Relaxed structures: monolayer ZrNCl on NbC(100)

The learned potential PET-MAD placed the sheet on the contact. DFT then relaxed the sheet and the contact's outer planes.

The sheet on a slab of the contact (C32Cl14N14Nb32Zr14), relaxed in r2SCAN+rVV10:
106
Lattice="0 6.2417 0 -12.6128 -3.1209 0 0 0 30.1445" pbc="T T F"
C -9.46 0 7.114
C -6.306 0 7.114
C -3.153 0 7.114
C 0 0 7.114
C -9.46 3.121 7.114
C -6.306 3.121 7.114
C -3.153 3.121 7.114
C 0 3.121 7.114
Nb -11.036 -1.56 7.287
Nb -7.883 -1.56 7.287
Nb -11.036 1.56 7.287
Nb -7.883 1.56 7.287
Nb -4.73 1.56 7.287
Nb -1.577 1.56 7.287
Nb -4.73 4.681 7.287
Nb -1.577 4.681 7.287
C -11.036 -1.56 9.333
C -7.883 -1.56 9.333
C -11.036 1.56 9.333
C -7.883 1.56 9.333
C -4.73 1.56 9.333
C -1.577 1.56 9.333
C -4.73 4.681 9.333
C -1.577 4.681 9.333
Nb -9.46 0 9.471
Nb -6.306 0 9.471
Nb -3.153 0 9.471
Nb 0 0 9.471
Nb -9.46 3.121 9.471
Nb -6.306 3.121 9.471
Nb -3.153 3.121 9.471
Nb 0 3.121 9.471
Nb -11.036 -1.56 11.582
Nb -7.883 -1.56 11.582
Nb -11.036 1.56 11.582
Nb -7.883 1.56 11.582
Nb -4.73 1.56 11.582
Nb -1.577 1.56 11.582
Nb -4.73 4.681 11.582
Nb -1.577 4.681 11.582
C -9.46 0 11.691
C -6.306 0 11.691
C -3.153 0 11.691
C 0 0 11.691
C -9.46 3.121 11.691
C -6.306 3.121 11.691
C -3.153 3.121 11.691
C 0 3.121 11.691
Nb -12.603 0 13.745
Nb -9.46 -0.001 13.739
Nb -6.317 0 13.746
Nb -3.167 0 13.76
Nb -0.009 -0.001 13.771
Nb -9.459 3.12 13.775
Nb -6.297 3.12 13.77
Nb -3.139 3.12 13.758
C -11.036 -1.562 13.882
C -7.884 -1.562 13.882
C -11.036 1.561 13.882
C -7.883 1.561 13.882
C -4.73 1.56 13.882
C -1.576 1.559 13.882
C -4.73 4.68 13.882
C -1.576 4.681 13.882
Cl -0.384 -0.016 16.745
Cl -9.441 3.103 16.737
Cl -5.885 3.105 16.746
Cl -11.265 -0.011 16.8
Cl -7.609 -0.011 16.799
Cl -3.972 -0.012 16.769
Cl -2.291 3.109 16.772
Zr -11.245 2.052 18.645
Zr -7.632 2.052 18.645
Zr -4.023 2.055 18.647
Zr -2.242 5.176 18.646
Zr -9.439 -1.063 18.653
Zr -5.844 -1.064 18.651
Zr -0.422 2.057 18.651
N -11.236 -2.109 19.057
N -9.438 1.019 19.051
N -5.824 1.019 19.051
N -2.219 1.016 19.054
N -7.643 4.133 19.057
N -4.046 4.137 19.054
N -0.441 4.14 19.051
N -9.439 -1.063 20.793
N -5.841 -1.063 20.793
N -11.244 2.052 20.792
N -7.633 2.053 20.792
N -4.026 2.056 20.792
N -0.424 2.058 20.793
N -2.239 5.176 20.792
Zr -11.239 -2.107 21.24
Zr -9.439 1.017 21.239
Zr -5.832 1.017 21.239
Zr -2.228 1.016 21.239
Zr -7.639 4.135 21.24
Zr -4.037 4.137 21.239
Zr -0.433 4.138 21.239
Cl -11.24 -0.024 23.047
Cl -7.638 -0.024 23.047
Cl -4.036 -0.024 23.046
Cl -0.432 -0.025 23.045
Cl -9.439 3.095 23.045
Cl -5.833 3.096 23.045
Cl -2.229 3.097 23.046

The sheet on a slab of the contact (C40Cl14N14Nb40Zr14), relaxed in r2SCAN+rVV10:
122
Lattice="0 6.2417 0 -12.6128 -3.1209 0 0 0 32.3933" pbc="T T F"
C -11.036 -1.56 7.093
C -7.883 -1.56 7.093
C -11.036 1.56 7.093
C -7.883 1.56 7.093
C -4.73 1.56 7.093
C -1.577 1.56 7.093
C -4.73 4.681 7.093
C -1.577 4.681 7.093
Nb -9.46 0 7.28
Nb -6.306 0 7.28
Nb -3.153 0 7.28
Nb 0 0 7.28
Nb -9.46 3.121 7.28
Nb -6.306 3.121 7.28
Nb -3.153 3.121 7.28
Nb 0 3.121 7.28
Nb -11.036 -1.56 9.402
Nb -7.883 -1.56 9.402
C -9.46 0 9.386
C -6.306 0 9.386
C -3.153 0 9.386
C 0 0 9.386
Nb -11.036 1.56 9.402
Nb -7.883 1.56 9.402
Nb -4.73 1.56 9.402
Nb -1.577 1.56 9.402
C -9.46 3.121 9.386
C -6.306 3.121 9.386
C -3.153 3.121 9.386
C 0 3.121 9.386
Nb -4.73 4.681 9.402
Nb -1.577 4.681 9.402
C -11.036 -1.56 11.639
C -7.883 -1.56 11.639
Nb -9.46 0 11.643
Nb -6.306 0 11.643
Nb -3.153 0 11.643
Nb 0 0 11.643
C -11.036 1.56 11.639
C -7.883 1.56 11.639
C -4.73 1.56 11.639
C -1.577 1.56 11.639
Nb -9.46 3.121 11.643
Nb -6.306 3.121 11.643
Nb -3.153 3.121 11.643
Nb 0 3.121 11.643
C -4.73 4.681 11.639
C -1.577 4.681 11.639
Nb -11.036 -1.56 13.892
Nb -7.883 -1.56 13.892
C -9.46 0 13.896
C -6.306 0 13.896
C -3.153 0 13.896
C 0 0 13.896
Nb -11.036 1.56 13.892
Nb -7.883 1.56 13.892
Nb -4.73 1.56 13.892
Nb -1.577 1.56 13.892
C -9.46 3.121 13.896
C -6.306 3.121 13.896
C -3.153 3.121 13.896
C 0 3.121 13.896
Nb -4.73 4.681 13.892
Nb -1.577 4.681 13.892
Nb -9.459 -0.001 16.041
Nb -6.295 -0.001 16.037
Nb -3.137 0 16.023
Nb -12.601 3.12 16.007
Nb -9.461 3.12 16.001
Nb -6.32 3.121 16.009
Nb -3.17 3.121 16.025
Nb -0.011 3.12 16.038
C -11.036 -1.561 16.159
C -7.884 -1.56 16.159
C -11.036 1.56 16.159
C -7.884 1.56 16.159
C -4.731 1.56 16.16
C -1.576 1.56 16.159
C -4.731 4.681 16.16
C -1.576 4.681 16.16
Cl -9.435 -0.016 18.994
Cl -5.88 -0.013 19.004
Cl -2.286 -0.01 19.031
Cl -3.961 3.11 19.026
Cl -0.374 3.107 19.002
Cl -11.257 3.111 19.059
Cl -7.598 3.111 19.057
Zr -11.237 -1.067 20.896
Zr -7.624 -1.067 20.896
Zr -9.432 2.059 20.905
Zr -5.837 2.059 20.902
Zr -2.234 2.056 20.898
Zr -4.015 5.178 20.898
Zr -0.414 5.18 20.903
N -9.43 -2.099 21.305
N -11.228 1.014 21.313
N -7.636 1.015 21.313
N -4.04 1.018 21.309
N -0.433 1.021 21.306
N -5.815 4.142 21.306
N -2.21 4.139 21.309
N -11.236 -1.067 23.045
N -7.625 -1.067 23.045
N -9.431 2.06 23.046
N -5.834 2.06 23.046
N -2.231 2.057 23.045
N -4.018 5.179 23.045
N -0.416 5.181 23.046
Zr -9.431 -2.101 23.493
Zr -11.231 1.016 23.494
Zr -7.631 1.016 23.494
Zr -4.029 1.018 23.493
Zr -0.425 1.019 23.493
Zr -5.824 4.14 23.493
Zr -2.22 4.139 23.493
Cl -9.431 -0.024 25.299
Cl -5.825 -0.023 25.299
Cl -2.221 -0.022 25.3
Cl -11.232 3.099 25.3
Cl -7.63 3.099 25.3
Cl -4.028 3.099 25.299
Cl -0.424 3.098 25.299
